Relaxed surfaces of RuSn4 (Ccce)

Miller indices refer to the conventional cell with roughly a = 6.3 Å, b = 11.8 Å, c = 6.2 Å. A slab's termination, or an adsorbate's site, needn't be the most stable one. Unless it was free, the lattice is the bulk crystal's, which may come from another functional.

A (010) slab (6 Ru and 24 Sn atoms), relaxed in PBEsol:
30
Lattice="6.2595 0 0 0 6.1822 0 0 0 29.1734" pbc="T T F"
Sn 5.209 0.523 7.461
Sn 1.05 2.568 7.461
Sn 4.18 3.614 7.461
Sn 2.08 5.66 7.461
Ru 3.13 1.546 8.716
Ru 0 4.637 8.716
Sn 1.093 0.466 10.268
Sn 5.167 2.625 10.268
Sn 2.037 3.557 10.268
Sn 4.223 5.717 10.268
Sn 2.02 0.461 13.12
Sn 4.239 2.63 13.12
Sn 1.11 3.552 13.12
Sn 5.15 5.721 13.12
Ru 0 1.546 14.587
Ru 3.13 4.637 14.587
Sn 4.239 0.461 16.053
Sn 2.02 2.63 16.053
Sn 5.15 3.552 16.053
Sn 1.11 5.721 16.053
Sn 5.167 0.466 18.905
Sn 1.093 2.625 18.905
Sn 4.223 3.557 18.905
Sn 2.037 5.717 18.905
Ru 3.13 1.546 20.457
Ru 0 4.637 20.457
Sn 1.05 0.523 21.712
Sn 5.209 2.568 21.712
Sn 2.08 3.614 21.712
Sn 4.18 5.66 21.712

A (111) slab (6 Ru and 24 Sn atoms), relaxed in PBEsol:
30
Lattice="6.6569 0 0 2.943 8.291 0 0 0 25.7402" pbc="T T F"
Sn 2.024 1.087 7.572
Sn 6.198 3.497 7.734
Sn 3.16 3.864 7.709
Sn 7.155 7.792 8.585
Ru 6.394 1.024 8.812
Ru 7.879 5.256 8.854
Sn 3.411 6.777 8.86
Sn 1.441 2.795 10.075
Sn 4.49 2.319 10.192
Sn 5.622 5.474 10.264
Sn 6.7 0.284 11.391
Sn 8.596 5.648 11.431
Sn 5.932 8.211 11.769
Ru 4.824 1.648 12.818
Sn 4.068 4.238 12.837
Sn 7.074 3.157 12.903
Ru 6.317 5.748 12.922
Sn 8.153 7.476 13.972
Sn 2.546 1.748 14.31
Sn 4.441 7.111 14.349
Sn 5.519 1.921 15.476
Sn 6.652 5.077 15.548
Sn 3.044 4.601 15.665
Sn 1.073 0.619 16.881
Ru 3.263 2.14 16.886
Ru 4.748 6.372 16.928
Sn 6.93 7.895 17.155
Sn 1.325 3.532 18.031
Sn 4.944 3.899 18.006
Sn 2.461 6.308 18.169

A (131) slab (8 Ru and 32 Sn atoms), relaxed in PBEsol:
40
Lattice="8.7978 0 0 2.1174 8.8346 0 0 0 26.2137" pbc="T T F"
Sn 3.319 6.748 7.341
Sn 7.742 5.397 8.132
Sn 2.73 0.502 8.626
Sn 8.49 0.478 8.706
Ru 5.568 6.777 8.715
Ru 9.903 6.774 8.763
Sn 1.816 4.236 9.179
Sn 4.854 4.261 9.158
Sn 7.729 8.191 9.452
Sn 7.754 2.998 10.051
Sn 3.358 7.202 10.399
Sn 3.339 1.965 11.061
Sn 6.196 6.09 11.311
Sn 9.267 6.066 11.326
Ru 1.151 3.44 11.65
Ru 5.542 3.428 11.596
Sn 0.491 0.822 12.01
Sn 6.178 0.801 11.993
Sn 3.357 4.872 12.345
Sn 7.726 3.928 13.139
Sn 5.525 8.416 13.075
Sn 9.894 7.472 13.869
Sn 1.845 2.688 14.203
Sn 4.956 2.708 14.22
Ru 1.186 0.069 14.564
Ru 5.592 0.081 14.618
Sn 3.985 6.278 14.888
Sn 7.055 6.253 14.903
Sn 7.795 1.545 15.153
Sn 9.894 5.142 15.815
Sn 3.38 0.511 16.163
Sn 5.523 4.152 16.761
Sn 2.637 8.108 17.035
Sn 8.398 8.083 17.056
Sn 2.644 3.032 17.508
Ru 3.349 5.57 17.451
Ru 7.684 5.567 17.498
Sn 8.404 3.007 17.588
Sn 5.509 6.946 18.082
Sn 9.932 5.595 18.873

A (041) slab (8 Ru and 32 Sn atoms), relaxed in PBEsol:
40
Lattice="6.2595 0 0 3.1298 13.6893 0 0 0 25.4487" pbc="T T F"
Sn 7.237 12.638 7.426
Sn 4.212 11.537 7.754
Ru 6.288 0.186 8.233
Sn 1.542 2.337 8.524
Sn 8.412 9.582 8.629
Sn 4.398 1.812 9.025
Sn 5.228 8.549 9.071
Ru 6.286 10.992 9.35
Sn 7.247 6.533 9.904
Sn 5.207 13.447 10.004
Sn 4.079 5.534 10.431
Sn 8.315 12.569 10.356
Ru 3.095 8.041 10.586
Sn 1.977 3.47 11.225
Sn 4.212 10.558 11.184
Sn 7.332 9.657 11.57
Sn 5.168 2.678 11.696
Ru 6.242 5.162 11.945
Sn 5.149 7.682 12.415
Sn 1.13 0.741 12.632
Sn 2 6.824 12.816
Sn 7.371 13.572 13.033
Ru 3.147 2.402 13.503
Sn 4.221 4.887 13.752
Sn 5.187 11.597 13.879
Sn 1.152 4.095 14.224
Sn 8.307 10.696 14.264
Ru 3.165 13.213 14.863
Sn 5.31 2.031 15.017
Sn 4.204 8.685 15.093
Sn 7.312 7.807 15.445
Sn 2.143 1.032 15.545
Ru 6.233 10.262 16.098
Sn 4.991 5.753 16.424
Sn 7.291 12.705 16.377
Sn 4.107 11.672 16.82
Sn 1.588 5.228 16.925
Ru 3.101 7.378 17.216
Sn 8.307 9.717 17.695
Sn 5.283 8.616 18.023
